Relaxed structures: P4/mmm TiAl(110) on R-3m Ba2NF(0001)

5 cells of TiAl(110) on 6 of Ba2NF(0001), with [1-10] along [11-20]; the film is strained by +1.8% and +0.2% in the plane and −0.9% along its normal. The learned potential PET-MAD placed the film on the substrate, for up to three pairs of terminations. DFT then relaxed up to 6 Å on each side of the interface, with the rest of the substrate held and the rest of the film rigid, and the same atoms of each slab alone.

The interface (30 Al, 48 Ba, 24 F, 24 N and 30 Ti atoms), relaxed in r2SCAN+rVV10:
156
Lattice="-1.9884 3.444 0 -17.8955 -10.332 0 0 0 51.2" pbc="T T F"
F -13.938 -8.043 6.831
F -7.973 -4.599 6.831
F -2.008 -1.155 6.831
Ba -13.98 -5.778 8.093
Ba -8.015 -2.334 8.093
Ba -2.05 1.11 8.093
Ba -17.857 -5.724 8.185
Ba -11.892 -2.28 8.185
Ba -5.927 1.164 8.185
N -15.921 -6.891 9.576
N -9.956 -3.447 9.576
N -3.991 -0.003 9.576
N -11.94 -6.882 9.809
N -5.975 -3.438 9.809
N -0.01 0.006 9.809
Ba -17.92 -8.046 11.192
Ba -13.891 -8.015 11.151
Ba -11.955 -4.602 11.192
Ba -7.926 -4.571 11.151
Ba -5.99 -1.158 11.192
Ba -1.96 -1.127 11.151
F -15.907 -9.184 13.053
F -13.919 -5.74 13.053
F -9.942 -5.74 13.053
F -7.954 -2.296 13.053
F -3.977 -2.296 13.053
F -1.988 1.148 13.053
Ba -15.907 -6.888 14.836
Ba -11.93 -6.888 14.836
Ba -9.942 -3.444 14.836
Ba -5.965 -3.444 14.836
Ba -3.977 0 14.836
Ba 0 0 14.836
N -17.895 -8.036 16.338
N -13.919 -8.036 16.338
N -11.93 -4.592 16.338
N -7.954 -4.592 16.338
N -5.965 -1.148 16.338
N -1.988 -1.148 16.338
Ba -15.907 -9.184 17.84
Ba -13.919 -5.74 17.84
Ba -9.942 -5.74 17.84
Ba -7.954 -2.296 17.84
Ba -3.977 -2.296 17.84
Ba -1.988 1.148 17.84
F -15.907 -6.888 19.623
F -11.93 -6.888 19.623
F -9.942 -3.444 19.623
F -5.965 -3.444 19.623
F -3.977 0 19.623
F 0 0 19.623
Ba -17.895 -8.036 21.405
Ba -13.919 -8.036 21.405
Ba -11.93 -4.592 21.405
Ba -7.954 -4.592 21.405
Ba -5.965 -1.148 21.405
Ba -1.988 -1.148 21.405
N -15.907 -9.184 22.907
N -13.919 -5.74 22.907
N -9.942 -5.74 22.907
N -7.954 -2.296 22.907
N -3.977 -2.296 22.907
N -1.988 1.148 22.907
Ba -15.907 -6.888 24.409
Ba -11.93 -6.888 24.409
Ba -9.942 -3.444 24.409
Ba -5.965 -3.444 24.409
Ba -3.977 0 24.409
Ba 0 0 24.409
F -17.895 -8.036 26.192
F -13.919 -8.036 26.192
F -11.93 -4.592 26.192
F -7.954 -4.592 26.192
F -5.965 -1.148 26.192
F -1.988 -1.148 26.192
Ba -9.932 -5.733 27.944
Ba -4 -2.309 27.925
Ba -7.947 -2.292 27.951
Ba -1.998 1.144 28.027
Ba -17.868 -5.725 28.076
Ba -13.904 -5.73 28.081
N -9.861 -3.398 29.295
N -4.045 -0.038 29.392
N -15.925 -6.898 29.537
N -11.896 -6.866 29.57
N -5.927 -3.417 29.563
N -0.059 -0.03 29.612
Ba -5.937 -1.131 30.948
Ba -7.928 -4.575 30.952
Ba -11.815 -4.523 31.022
Ba -2.078 -1.198 31.003
Ba -17.975 -8.085 31.091
Ba -13.861 -8 31.111
F -13.681 -5.6 32.524
F -9.792 -3.355 32.501
F -2.313 0.963 32.519
Ti -13.443 -5.461 34.477
Ti -9.776 -3.344 34.456
Ti -2.562 0.821 34.471
Al -17.648 -10.184 34.636
Al -10.618 -6.126 34.58
Al -6.938 -4.001 34.594
Al -3.429 -1.975 34.55
Ti -6.192 -1.274 34.609
Al -14.235 -8.214 34.715
Ti -16.927 -7.472 34.694
Al -11.581 -4.386 36.448
Al -18.734 -8.515 36.522
Ti -8.801 -5.077 36.507
Al -7.994 -2.315 36.485
Ti -1.617 -0.929 36.523
Al -4.384 -0.231 36.468
Ti -12.364 -7.134 36.553
Al -15.143 -6.442 36.56
Ti -5.183 -2.988 36.568
Ti -15.953 -9.206 36.659
Al -17.751 -10.244 38.517
Al -14.139 -8.158 38.524
Al -10.57 -6.098 38.481
Ti -13.34 -5.401 38.518
Al -7.001 -4.037 38.484
Ti -9.786 -3.349 38.494
Al -3.402 -1.96 38.49
Ti -6.192 -1.274 38.514
Ti -2.624 0.786 38.508
Ti -16.944 -7.482 38.557
Ti -15.94 -9.199 40.467
Al -18.726 -8.511 40.47
Ti -12.361 -7.132 40.467
Al -15.147 -6.444 40.47
Ti -8.782 -5.066 40.467
Al -11.568 -4.378 40.47
Ti -5.203 -2.999 40.467
Al -7.989 -2.311 40.47
Ti -1.624 -0.933 40.467
Al -4.41 -0.245 40.47
Al -17.733 -10.232 42.45
Al -14.154 -8.166 42.45
Ti -16.938 -7.478 42.414
Al -10.575 -6.099 42.45
Ti -13.358 -5.412 42.414
Al -6.995 -4.033 42.45
Ti -9.779 -3.345 42.414
Al -3.416 -1.966 42.45
Ti -6.2 -1.279 42.414
Ti -2.621 0.788 42.414
Ti -15.945 -9.2 44.361
Al -18.73 -8.509 44.368
Ti -12.366 -7.134 44.361
Al -15.151 -6.443 44.368
Ti -8.787 -5.067 44.361
Al -11.572 -4.376 44.368
Ti -5.207 -3.001 44.361
Al -7.993 -2.31 44.368
Ti -1.628 -0.935 44.361
Al -4.413 -0.243 44.368

The strained slab of P4/mmm TiAl(110) alone (30 Al and 30 Ti atoms), relaxed in r2SCAN+rVV10:
60
Lattice="-1.9884 3.444 0 -17.8955 -10.332 0 0 0 23.04" pbc="T T F"
Al -17.718 -10.225 6.622
Al -14.139 -8.159 6.623
Ti -16.923 -7.47 6.646
Al -10.56 -6.093 6.622
Ti -13.344 -5.404 6.646
Al -6.981 -4.027 6.623
Ti -9.764 -3.338 6.646
Al -3.402 -1.96 6.622
Ti -6.186 -1.272 6.646
Ti -2.607 0.796 6.645
Al -18.712 -8.504 8.53
Al -15.133 -6.437 8.53
Al -11.553 -4.371 8.529
Al -7.975 -2.305 8.53
Al -4.396 -0.238 8.529
Ti -15.929 -9.193 8.59
Ti -12.348 -7.125 8.59
Ti -8.771 -5.06 8.59
Ti -5.191 -2.993 8.59
Ti -1.612 -0.927 8.59
Al -17.717 -10.226 10.528
Al -14.138 -8.16 10.528
Ti -16.922 -7.471 10.54
Al -10.559 -6.093 10.528
Ti -13.342 -5.404 10.54
Al -6.98 -4.027 10.528
Ti -9.764 -3.338 10.54
Al -3.401 -1.96 10.528
Ti -6.184 -1.271 10.54
Ti -2.605 0.795 10.54
Ti -15.925 -9.193 12.487
Al -18.712 -8.505 12.49
Ti -12.346 -7.126 12.487
Al -15.133 -6.438 12.49
Ti -8.767 -5.06 12.487
Al -11.553 -4.372 12.49
Ti -5.188 -2.994 12.487
Al -7.974 -2.306 12.49
Ti -1.609 -0.927 12.487
Al -4.395 -0.239 12.49
Ti -16.923 -7.472 14.434
Ti -13.344 -5.406 14.434
Ti -9.765 -3.339 14.434
Ti -6.186 -1.273 14.434
Ti -2.607 0.793 14.434
Al -17.718 -10.226 14.47
Al -14.139 -8.16 14.47
Al -10.56 -6.093 14.47
Al -6.981 -4.027 14.47
Al -3.402 -1.961 14.47
Ti -15.93 -9.194 16.382
Al -18.715 -8.503 16.389
Ti -12.351 -7.128 16.382
Al -15.136 -6.437 16.389
Ti -8.772 -5.062 16.382
Al -11.557 -4.37 16.389
Ti -5.193 -2.995 16.382
Al -7.978 -2.304 16.389
Ti -1.614 -0.929 16.382
Al -4.399 -0.238 16.389
